Relaxed surfaces of Pd3Te2 (Cmcm)

Miller indices refer to the conventional cell with roughly a = 3.9 Å, b = 12.8 Å, c = 8.0 Å. A slab's termination, or an adsorbate's site, needn't be the most stable one. Unless it was free, the lattice is the bulk crystal's, which may come from another functional.

A (133) slab (36 Pd and 24 Te atoms), relaxed in r2SCAN+rVV10 with the first 23 atoms held:
60
Lattice="8.6003 0 0 -0.7458 11.689 0 0 0 25.7562" pbc="T T F"
Pd 3.144 6.367 10.845
Pd 5.763 10.431 11.025
Pd 7.596 8.214 11.107
Te 0 10.818 11.403
Pd 1.75 1.732 11.698
Pd 2.838 11.204 11.78
Pd 6.202 3.579 11.961
Te 0.943 6.905 12.322
Te 5.785 0.948 12.427
Te 3.364 3.926 12.374
Pd 0.526 4.274 12.788
Pd 3.144 8.338 12.968
Pd 4.978 6.12 13.05
Te 5.982 8.724 13.346
Pd 6.986 11.328 13.641
Pd 0.22 9.111 13.723
Pd 3.583 1.485 13.903
Te 0.746 1.833 14.317
Te 6.925 4.812 14.265
Te 2.421 10.543 14.369
Pd 6.508 2.181 14.731
Pd 0.526 6.244 14.911
Pd 2.36 4.027 14.993
Te 6.194 3.51 7.17
Te 8.054 8.006 7.338
Pd 4.674 1.549 7.891
Pd 0.046 3.906 7.995
Pd 6.675 5.939 8.02
Te 2.385 5.364 8.329
Te 5.994 11.302 8.314
Pd 0.272 1.117 8.663
Pd 5.927 8.6 8.93
Pd -0.121 10.075 8.882
Te 2.798 0.267 9.067
Pd 1.395 7.799 9.08
Pd 2.344 2.832 9.176
Pd 4.709 4.172 9.314
Pd 6.352 1.633 9.99
Pd 0.065 5.658 10.171
Te 3.522 8.974 10.248
Te -0.132 3.035 10.487
Te 5.939 6.158 10.488
Te 3.37 6.649 15.143
Pd 6.075 6.881 15.604
Pd 4.306 9.23 15.56
Pd 0.207 11.171 15.758
Te 4.356 2.552 16.307
Te -0.222 8.453 16.339
Te 6.011 11.434 16.398
Pd 6.573 4.163 16.815
Pd 3.143 11.639 16.845
Pd 8.409 2.017 16.851
Te 0.852 4.6 17.191
Pd 3.729 5.013 17.237
Pd 1.933 7.197 17.353
Pd 6.131 8.796 17.587
Pd 1.126 9.834 18.043
Te 1.664 0.712 18.181
Te 3.571 9.143 18.228
Te 5.805 6.203 18.306

A (112) slab (24 Pd and 16 Te atoms), relaxed in r2SCAN+rVV10 with the first 18 atoms held:
40
Lattice="6.6289 0 0 2.2645 10.8692 0 0 0 24.9715" pbc="T T F"
Te 3.14 6.617 10.477
Pd 1.417 4.535 10.586
Pd 5.667 6.09 11.042
Te 5.497 3.29 11.13
Te 6.629 8.725 11.13
Pd 5.326 0.491 11.219
Pd 2.947 2.046 11.674
Te 3.488 10.834 11.784
Pd 4.08 8.27 12.41
Pd 1.417 6.654 12.561
Te 2.008 4.09 13.188
Pd 6.914 2.009 13.297
Te 4.364 0.764 13.841
Pd 4.535 3.564 13.753
Te 5.497 6.199 13.841
Pd 6.458 8.834 13.929
Pd 4.08 10.389 14.385
Te 2.356 8.307 14.494
Te 4.082 8.849 7.51
Pd 1.132 0.47 7.899
Pd 2.252 7.009 8.114
Te 5.285 0.33 8.417
Te 6.543 5.689 8.398
Pd 6.507 8.467 8.465
Pd 6.406 2.855 8.652
Te 2.404 2.524 8.974
Pd 4.125 4.541 9.07
Pd 2.459 9.279 9.772
Pd 5.248 10.677 9.798
Pd 6.877 4.247 15.174
Pd 3.038 5.645 15.199
Pd 8.001 10.383 15.901
Te 0.828 1.53 15.997
Pd 3.455 1.199 16.319
Pd 5.618 6.457 16.507
Te 4.576 3.725 16.555
Te 5.583 9.235 16.573
Pd 3.245 7.915 16.858
Pd 2.101 3.585 17.073
Te 1.414 6.074 17.461

A (150) slab (60 Pd and 40 Te atoms), relaxed in r2SCAN+rVV10 with the first 40 atoms held:
100
Lattice="7.9513 0 0 0 23.1526 0 0 0 24.8888" pbc="T T F"
Pd 5.963 4.636 10.669
Pd 4.515 9.24 10.709
Pd 7.412 9.24 10.709
Pd 5.963 16.213 10.669
Pd 4.515 20.817 10.709
Pd 7.412 20.817 10.709
Te 5.963 11.524 10.758
Te 5.963 23.1 10.758
Te 0 6.484 11.384
Te 3.976 6.484 11.384
Te 0 18.06 11.384
Te 3.976 18.06 11.384
Te 1.988 1.444 12.009
Te 1.988 13.02 12.009
Pd 0.54 3.727 12.058
Pd 3.436 3.727 12.058
Pd 1.988 8.331 12.098
Pd 0.54 15.303 12.058
Pd 3.436 15.303 12.058
Pd 1.988 19.907 12.098
Pd 4.515 0.906 12.831
Pd 7.412 0.906 12.831
Pd 5.963 7.878 12.79
Pd 4.515 12.482 12.831
Pd 7.412 12.482 12.831
Pd 5.963 19.454 12.79
Te 5.963 3.189 12.879
Te 5.963 14.766 12.879
Te 0 9.726 13.505
Te 3.976 9.726 13.505
Te 0 21.302 13.505
Te 3.976 21.302 13.505
Te 1.988 4.685 14.131
Te 1.988 16.262 14.131
Pd 0.54 6.969 14.18
Pd 3.436 6.969 14.18
Pd 1.988 11.573 14.22
Pd 0.54 18.545 14.18
Pd 3.436 18.545 14.18
Pd 1.988 23.149 14.22
Te 0.07 0.176 7.242
Te 3.906 0.176 7.242
Te 1.988 6.285 7.505
Te 1.988 18.506 7.567
Pd 0.557 20.747 7.89
Pd 3.419 20.747 7.89
Pd 1.988 1.831 8.024
Pd 0.596 8.377 8.224
Pd 3.38 8.377 8.224
Te 5.963 20.096 8.252
Pd 5.963 1.31 8.504
Te 5.963 8.173 8.479
Pd 4.486 5.9 8.687
Pd 7.441 5.9 8.687
Te 4.083 15.328 8.672
Te 7.844 15.328 8.672
Pd 4.45 17.999 8.74
Pd 7.477 17.999 8.74
Te 3.995 3.287 9.144
Te 7.932 3.287 9.144
Pd 5.963 13.705 9.423
Pd 1.988 14.185 9.597
Te 1.988 9.841 9.812
Pd 1.988 16.991 9.848
Pd 0.486 0.495 9.97
Pd 3.49 0.495 9.97
Pd 1.988 5.116 9.967
Pd 0.491 11.986 10.029
Pd 3.485 11.986 10.029
Te 1.988 21.444 9.984
Pd 4.461 4.138 14.919
Pd 7.465 4.138 14.919
Te 5.963 6.342 14.905
Pd 4.467 15.799 14.86
Pd 7.46 15.799 14.86
Pd 5.963 22.67 14.921
Pd 5.963 10.794 15.041
Te 5.963 17.945 15.077
Pd 5.963 13.601 15.292
Pd 1.988 14.081 15.466
Te 0.02 1.346 15.744
Te 3.956 1.346 15.744
Pd 0.474 9.786 16.149
Pd 3.501 9.786 16.149
Te 0.108 12.457 16.217
Te 3.868 12.457 16.217
Pd 0.511 21.885 16.202
Pd 3.465 21.885 16.202
Pd 1.988 3.323 16.384
Te 1.988 19.613 16.41
Te 1.988 7.689 16.636
Pd 4.571 19.409 16.665
Pd 7.355 19.409 16.665
Pd 5.963 2.802 16.865
Pd 4.532 7.039 16.999
Pd 7.395 7.039 16.999
Te 5.963 9.279 17.322
Te 5.963 21.501 17.384
Te 4.045 4.457 17.647
Te 7.882 4.457 17.647

A (113) slab (60 Pd and 40 Te atoms), relaxed in r2SCAN+rVV10 with the first 30 atoms held:
100
Lattice="13.2578 0 0 -3.2321 13.667 0 0 0 25.0585" pbc="T T F"
Pd 4.08 3.298 10.66
Pd 10.708 3.298 10.66
Pd 0.171 7.388 10.842
Pd 6.799 7.388 10.842
Te 1.132 9.953 11.451
Te 7.761 9.953 11.451
Pd 2.094 12.518 12.061
Pd 8.723 12.518 12.061
Pd 1.417 2.94 12.243
Pd 8.046 2.94 12.243
Pd 2.549 7.639 12.443
Pd 9.178 7.639 12.443
Te 5.497 1.612 12.529
Te 12.126 1.612 12.529
Te 3.14 5.002 12.549
Te 9.769 5.002 12.549
Te -2.008 11.89 12.51
Te 4.621 11.89 12.51
Pd -1.417 9.253 12.616
Pd 5.212 9.253 12.616
Pd 2.947 0.284 12.816
Pd 9.576 0.284 12.816
Pd -0.962 4.374 12.998
Pd 5.667 4.374 12.998
Te 0 6.939 13.607
Te 6.629 6.939 13.607
Pd 0.962 9.504 14.216
Pd 7.591 9.504 14.216
Pd -2.947 13.593 14.399
Pd 3.682 13.593 14.399
Te 0.048 1.943 7.399
Te 3.569 4.148 8.033
Te 10.167 4.233 8.093
Pd 0.93 4.435 8.115
Pd 7.609 4.839 8.087
Te 0.888 7.429 8.126
Te 7.482 7.53 8.122
Te 4.89 10.824 8.148
Te -1.634 10.854 8.078
Pd 3.246 8.727 8.262
Pd 9.823 8.868 8.27
Pd 10.846 1.651 8.415
Te 8.149 12.708 8.411
Pd 4.161 1.598 8.49
Te 1.574 12.747 8.474
Pd 5.2 6.124 8.702
Pd -1.385 6.12 8.784
Pd 0.84 10.087 8.753
Pd 7.373 10.141 8.759
Pd -2.602 13.256 8.902
Pd 3.886 12.984 9.483
Pd 2.534 5.943 9.938
Pd 6.443 1.916 9.991
Pd -0.097 1.999 10.014
Pd 9.248 6.02 10.051
Te 8.935 1.179 10.198
Te 2.367 1.139 10.335
Pd 10.15 10.789 10.289
Te 10.872 8.049 10.443
Pd 3.555 10.465 10.434
Pd -0.307 12.158 10.385
Te 6.623 4.539 10.459
Te 4.259 7.906 10.468
Pd 6.394 12.201 10.488
Te 0.055 4.64 10.557
Te 7.706 12.251 14.501
Pd 1.368 4.69 14.57
Pd 4.206 6.426 14.625
Te 10.147 8.842 14.615
Te 3.502 8.985 14.591
Te 1.138 12.353 14.599
Te 8.626 2.085 14.724
Pd 8.068 4.733 14.673
Pd 10.869 6.102 14.769
Te 2.058 2.046 14.861
Pd 11.091 1.226 15.045
Pd -1.486 10.871 15.007
Pd 4.55 1.308 15.067
Pd 5.228 10.949 15.121
Pd 3.875 3.908 15.575
Pd 10.364 3.636 16.156
Pd 0.388 6.751 16.3
Pd 6.921 6.805 16.306
Pd 9.147 10.771 16.274
Pd 2.561 10.767 16.356
Pd 0.147 1.574 16.643
Pd 6.832 1.627 16.569
Te 6.188 4.145 16.585
Te -0.388 4.183 16.647
Pd 11.196 8.023 16.788
Pd 4.515 8.165 16.797
Te 2.871 6.067 16.911
Te 0.279 9.361 16.937
Te 6.874 9.463 16.932
Pd 6.831 12.456 16.944
Te 9.395 6.038 16.981
Pd 0.152 12.052 16.971
Te -2.406 12.658 16.966
Te 4.193 12.744 17.025
Te 10.945 1.281 17.66

A (111) slab (48 Pd and 32 Te atoms), relaxed in r2SCAN+rVV10 with the first 34 atoms held:
80
Lattice="8.845 0 0 -1.6972 13.1487 0 0 0 27.7142" pbc="T T F"
Pd 4.512 0.754 11.448
Pd 5.814 3.321 11.401
Pd 3.664 7.329 11.448
Pd 4.966 9.895 11.401
Te 3.664 4.781 12.148
Te 2.815 11.355 12.148
Te 1.877 1.384 12.178
Te 8.086 4.561 12.208
Te 1.028 7.958 12.178
Te 7.238 11.135 12.208
Pd 8.086 2.013 12.908
Pd 7.238 8.588 12.908
Pd 5.936 6.021 12.955
Pd 5.087 12.596 12.955
Pd 1.513 3.908 13.536
Pd 0.665 10.482 13.536
Te 5.451 1.845 13.857
Te 4.602 8.42 13.857
Pd -0.305 6.357 14.178
Pd -1.154 12.932 14.178
Pd 2.815 1.677 14.806
Pd 4.117 4.244 14.759
Pd 1.967 8.251 14.806
Pd 3.268 10.818 14.759
Te 0.18 2.307 15.536
Te 1.967 5.704 15.506
Te -0.669 8.881 15.536
Te 1.118 12.278 15.506
Te 6.389 5.484 15.567
Te 5.541 12.058 15.567
Pd 5.087 0.369 16.314
Pd 6.389 2.936 16.266
Pd 4.239 6.944 16.314
Pd 5.541 9.51 16.266
Te 8.554 0.177 7.381
Pd 3.041 4.846 7.977
Pd 2.2 11.406 8.107
Pd 4.411 13.074 8.31
Pd 7.458 2.403 8.39
Te 5.343 3.882 8.631
Pd 5.138 6.506 8.592
Pd 6.562 8.93 8.566
Te -0.003 10.206 8.606
Te 0.843 3.776 8.692
Te 4.492 10.427 8.716
Te 3.56 0.645 8.902
Te 2.606 7.219 8.863
Pd 0.944 1.216 9.535
Pd 7.523 5.113 9.593
Pd 0.026 7.719 9.565
Pd 6.772 11.752 9.595
Pd 3.174 3.006 10.211
Pd 2.277 9.555 10.262
Te 7.139 0.92 10.647
Te 6.409 7.407 10.625
Pd 1.337 5.487 10.735
Pd 0.555 12.025 10.682
Pd -0.129 4.778 16.979
Pd -1.045 11.389 17.032
Te 3.644 2.858 17.089
Te 2.913 9.344 17.067
Pd 7.775 0.71 17.452
Pd 6.879 7.259 17.503
Pd 1.182 2.545 18.15
Pd 2.53 5.152 18.122
Pd 1.584 11.661 18.119
Pd 0.264 9.049 18.179
Te 6.493 9.62 18.812
Te 7.447 3.045 18.851
Te 0.365 6.489 19.022
Te 3.864 12.986 18.999
Te 1.211 0.059 19.108
Pd 3.49 1.334 19.148
Pd 4.915 3.758 19.122
Te 4.71 6.382 19.083
Pd 2.595 7.861 19.324
Pd 3.945 10.339 19.404
Pd 6.156 12.007 19.607
Pd 7.012 5.419 19.737
Te 1.499 10.088 20.333

A (041) slab (48 Pd and 32 Te atoms), relaxed in r2SCAN+rVV10 with the first 30 atoms held:
80
Lattice="7.7489 0 0 1.9372 17.1196 0 0 0 26.0577" pbc="T T F"
Pd 3.874 4.347 11.205
Pd 7.749 4.347 11.205
Pd 1.937 14.505 11.302
Pd 5.812 14.505 11.302
Te 1.937 2.348 11.557
Te 5.812 2.348 11.557
Pd 3.874 7.31 11.811
Pd 7.749 7.31 11.811
Pd 3.874 0.348 11.909
Pd 7.749 0.348 11.909
Te 1.937 9.103 12.399
Te 5.812 9.103 12.399
Pd 1.937 11.814 12.375
Pd 5.812 11.814 12.375
Te 3.874 15.774 13.029
Te 7.749 15.774 13.029
Pd 3.874 2.614 13.683
Pd 7.749 2.614 13.683
Te 3.874 5.326 13.659
Te 7.749 5.326 13.659
Pd 1.937 14.081 14.149
Pd 5.812 14.081 14.149
Pd 1.937 7.119 14.247
Pd 5.812 7.119 14.247
Te 3.874 12.081 14.501
Te 7.749 12.081 14.501
Pd 1.937 17.043 14.755
Pd 5.812 17.043 14.755
Pd 1.937 10.081 14.853
Pd 5.812 10.081 14.853
Te 1.928 13.525 7.241
Te 1.943 3.026 7.583
Te 5.807 3.016 7.597
Pd 1.941 0.444 8.205
Pd 5.803 0.439 8.21
Pd 7.746 4.691 8.433
Pd 3.393 11.684 8.433
Pd 8.21 11.674 8.428
Pd 3.881 4.674 8.454
Te 1.939 9.429 8.563
Te 5.822 9.744 8.576
Pd 3.774 14.632 8.869
Pd 7.84 14.632 8.873
Pd 3.979 7.692 8.965
Pd 7.653 7.69 8.964
Te 5.807 16.357 9.397
Te 1.936 16.477 9.447
Pd 3.87 2.078 9.509
Pd 7.75 2.114 9.474
Te 1.939 6.045 9.812
Te 5.816 5.969 9.926
Pd 3.906 9.956 10.629
Pd 7.729 9.951 10.636
Te 3.886 12.716 10.738
Te 7.738 12.714 10.737
Te 1.948 1.715 15.321
Te 5.8 1.713 15.32
Pd 1.958 4.477 15.421
Pd 5.781 4.473 15.428
Te 3.87 8.46 16.131
Te 7.747 8.384 16.245
Pd 5.816 12.35 16.549
Pd 1.936 12.314 16.584
Te 1.938 15.071 16.611
Te 5.816 15.191 16.661
Pd 2.033 6.739 17.094
Pd 5.707 6.736 17.092
Pd 3.784 16.916 17.185
Pd 7.849 16.916 17.189
Te 3.864 4.685 17.482
Te 7.747 5 17.494
Pd 6.293 2.745 17.625
Pd 1.477 2.755 17.629
Pd 1.941 9.738 17.625
Pd 5.805 9.755 17.604
Pd 3.883 13.99 17.848
Pd 7.745 13.984 17.852
Te 3.879 11.413 18.46
Te 7.743 11.403 18.475
Te 7.758 0.903 18.816

A (111) slab (24 Pd and 16 Te atoms), relaxed in r2SCAN+rVV10 with the first 15 atoms held:
40
Lattice="6.6289 0 0 1.1323 8.7723 0 0 0 27.3928" pbc="T T F"
Pd 6.458 4.572 11.448
Pd 4.08 6.191 11.401
Te 2.356 4.246 12.148
Te 5.497 2.038 12.178
Te 3.14 8.604 12.208
Pd 5.667 8.277 12.908
Pd 1.417 6.658 12.955
Pd 2.947 2.001 13.536
Te 5.497 5.642 13.857
Pd 0.285 0.511 14.178
Pd 5.326 3.007 14.806
Pd 2.947 4.626 14.759
Te 4.364 0.473 15.536
Te 1.224 2.681 15.506
Te 2.008 7.039 15.567
Te 7.618 8.487 7.349
Pd 2.264 3.689 7.981
Pd 0.883 6.061 8.342
Pd 5.269 7.728 8.37
Te 3.068 1.362 8.645
Te 3.52 5.814 8.7
Te 6.509 3.605 8.902
Pd 5.606 1.104 9.482
Pd 2.543 8.217 9.575
Pd 4.077 3.502 10.218
Pd 1.401 2.09 10.717
Te 6.625 7.205 10.655
Pd 4.491 6.761 16.35
Pd 6.906 5.07 16.406
Pd 1.937 0.611 16.896
Te 4.319 3.885 17.065
Pd 6.882 7.666 17.523
Pd 4.414 1.415 18.159
Pd 2.033 3.203 18.155
Pd 3.902 5.533 18.936
Pd 6.026 3.758 18.96
Pd 2.605 7.824 19.046
Te 0.288 1.31 19.072
Te 1.197 5.594 19.162
Te 5.108 7.826 19.562

A (151) slab (30 Pd and 20 Te atoms), relaxed in r2SCAN+rVV10 with the first 17 atoms held:
50
Lattice="8.845 0 0 4.6021 10.7707 0 0 0 24.0175" pbc="T T F"
Te 10.812 9.676 10.123
Te 1.877 4.224 10.215
Te 6.389 9.542 10.307
Pd 8.086 5.171 10.393
Pd 4.117 8.069 10.449
Pd 2.24 1.404 10.727
Te 5.451 5.631 11.24
Pd 8.661 9.859 11.753
Pd 6.784 3.194 12.031
Pd 2.815 6.092 12.087
Te 4.512 1.721 12.173
Te 9.025 7.039 12.265
Te 8.935 1.587 12.357
Pd 6.389 7.987 12.443
Pd 6.663 0.114 12.499
Pd 9.388 4.22 12.777
Te 3.754 8.447 13.29
Te 8.676 0.195 7.384
Te 3.601 6.924 7.894
Te 8.143 7.05 8.041
Pd 5.739 8.579 8.007
Pd 3.459 4.302 8.08
Te 3.578 1.562 8.253
Te 7.277 3.426 8.255
Pd 6.245 0.97 8.482
Pd 9.747 2.408 8.523
Pd 5.895 5.732 8.581
Pd 8.488 9.612 8.723
Pd 10.33 7.04 9.686
Pd 5.074 3.12 9.96
Pd 8.497 0.311 10.053
Pd 2.329 1.966 13.834
Pd 5.113 6.09 14.089
Te 7.322 9.812 14.176
Te 2.873 4.512 14.309
Pd 9.929 9.165 14.436
Pd 4.779 10.751 14.372
Pd 5.034 2.88 14.518
Te 7.222 4.46 14.513
Pd 7.654 7.292 14.949
Te 6.581 0.651 15.422
Pd 8.812 2.526 15.37
Pd 9.524 5.235 15.512
Pd 3.921 0.635 15.835
Pd 12.276 8.99 16.04
Pd 3.187 6.292 16.112
Te 9.861 7.616 16.61
Pd 6.191 9.747 16.554
Te 5.517 7.241 16.69
Te 1.778 1.551 16.953

A (150) slab (30 Pd and 20 Te atoms), relaxed in r2SCAN+rVV10 with the first 20 atoms held:
50
Lattice="7.9513 0 0 0 11.5763 0 0 0 24.9777" pbc="T T F"
Te 1.988 7.927 10.602
Pd 1.988 3.238 10.691
Pd 0.54 10.211 10.651
Pd 3.436 10.211 10.651
Pd 5.963 2.785 11.384
Pd 4.515 7.389 11.424
Pd 7.412 7.389 11.424
Te 5.963 9.673 11.472
Te 0 4.633 12.098
Te 3.976 4.633 12.098
Te 1.988 11.169 12.724
Pd 0.54 1.876 12.773
Pd 3.436 1.876 12.773
Pd 1.988 6.48 12.813
Pd 5.963 6.027 13.505
Pd 4.515 10.631 13.546
Pd 7.412 10.631 13.546
Te 5.963 1.339 13.594
Te 0 7.875 14.22
Te 3.976 7.875 14.22
Pd 5.963 8.429 7.923
Te 0.181 9.773 7.927
Te 3.794 9.773 7.927
Te 1.988 4.802 8.265
Pd 0.514 7.098 8.554
Pd 3.462 7.098 8.554
Pd 1.988 0.081 8.808
Pd 5.963 11.002 9.213
Te 5.963 6.27 9.265
Pd 4.338 4.24 9.393
Pd 7.589 4.24 9.393
Te 4.034 1.511 9.87
Te 7.893 1.511 9.87
Te 1.988 2.939 14.813
Pd 0.514 5.178 14.887
Pd 3.462 5.178 14.887
Pd 1.988 9.892 14.993
Pd 4.482 2.217 15.602
Pd 7.445 2.217 15.602
Pd 5.963 9.209 15.657
Te 5.963 4.459 15.818
Te 4.104 11.115 16.331
Te 7.823 11.115 16.331
Pd 1.988 0.97 16.437
Pd 0.493 8.513 16.899
Pd 3.483 8.513 16.899
Te 1.988 6.26 17.114
Pd 4.57 6.014 17.349
Pd 7.356 6.014 17.349
Te 5.963 8.07 18.136
